Relaxed structures: P4/mmm CoPt(001) on Fm-3m ScS(100)

2 cells of CoPt(001) on 1 of ScS(100), with [1-10] along [011]; the film is strained by −2.6% and −2.6% in the plane and +2.9% along its normal. The learned potential PET-MAD placed the film on the substrate, for up to three pairs of terminations. DFT then relaxed up to 6 Å on each side of the interface, with the rest of the substrate held and the rest of the film rigid, and the same atoms of each slab alone.

The interface (8 Co, 8 Pt, 5 S and 5 Sc atoms), relaxed in r2SCAN+rVV10:
26
Lattice="3.6805 0 0 0 3.6805 0 0 0 40.32" pbc="T T F"
S 1.84 1.835 6.73
Sc 0 3.675 7.035
Sc 1.841 1.836 9.415
S 3.679 3.676 9.497
Sc 0 0 12.041
S 1.84 1.84 12.041
Sc 1.841 1.839 14.653
S 0.001 3.679 14.651
S 1.841 1.837 17.187
Sc 0.001 3.676 18.122
Pt 0.001 1.834 20.27
Pt 1.841 3.674 20.27
Co 1.841 1.834 22.088
Co 0.001 3.674 22.147
Pt 0.001 1.833 24.016
Pt 1.841 3.674 24.018
Co 1.841 1.833 25.905
Co 0.001 3.674 25.905
Pt 0.001 1.833 27.813
Pt 1.841 3.674 27.813
Co 1.841 1.833 29.722
Co 0.001 3.674 29.722
Pt 0.001 1.833 31.631
Pt 1.841 3.674 31.631
Co 1.841 1.833 33.539
Co 0.001 3.674 33.539

The strained slab of P4/mmm CoPt(001) alone (8 Co and 8 Pt atoms), relaxed in r2SCAN+rVV10:
16
Lattice="3.6805 0 0 0 3.6805 0 0 0 26.88" pbc="T T F"
Pt 3.679 1.833 6.856
Pt 1.839 3.673 6.856
Co 1.839 1.833 8.674
Co 3.679 3.673 8.674
Pt 3.679 1.833 10.595
Pt 1.839 3.673 10.595
Co 1.839 1.833 12.486
Co 3.679 3.673 12.486
Pt 3.679 1.833 14.394
Pt 1.839 3.673 14.394
Co 1.839 1.833 16.303
Co 3.679 3.673 16.303
Pt 3.679 1.833 18.212
Pt 1.839 3.673 18.212
Co 1.839 1.833 20.12
Co 3.679 3.673 20.12

The interface (8 Co, 8 Pt, 5 S and 5 Sc atoms), relaxed in r2SCAN+rVV10:
26
Lattice="3.6805 0 0 0 3.6805 0 0 0 40.32" pbc="T T F"
S 1.84 1.835 7.234
Sc 0 3.675 7.539
Sc 1.841 1.836 9.919
S 3.679 3.676 10.001
Sc 0 0 12.545
S 1.84 1.84 12.545
Sc 1.819 1.811 15.148
S 3.658 3.65 15.097
Sc 3.583 3.571 17.611
S 1.776 1.763 17.774
Co 3.005 1.193 19.836
Co 1.163 3.031 19.85
Pt 1.165 1.182 21.698
Pt 3.01 3.028 21.712
Co 2.996 1.19 23.594
Co 1.172 3.017 23.599
Pt 1.161 1.182 25.486
Pt 3.001 3.022 25.486
Co 3.001 1.182 27.395
Co 1.161 3.022 27.395
Pt 1.161 1.182 29.303
Pt 3.001 3.022 29.303
Co 3.001 1.182 31.212
Co 1.161 3.022 31.212
Pt 1.161 1.182 33.121
Pt 3.001 3.022 33.121

The strained slab of P4/mmm CoPt(001) alone (8 Co and 8 Pt atoms), relaxed in r2SCAN+rVV10:
16
Lattice="3.6805 0 0 0 3.6805 0 0 0 26.88" pbc="T T F"
Co 2.973 1.154 6.815
Co 1.133 2.994 6.815
Pt 1.133 1.154 8.687
Pt 2.973 2.994 8.687
Co 2.973 1.154 10.572
Co 1.133 2.994 10.572
Pt 1.133 1.154 12.486
Pt 2.973 2.994 12.486
Co 2.973 1.154 14.394
Co 1.133 2.994 14.394
Pt 1.133 1.154 16.303
Pt 2.973 2.994 16.303
Co 2.973 1.154 18.212
Co 1.133 2.994 18.212
Pt 1.133 1.154 20.12
Pt 2.973 2.994 20.12
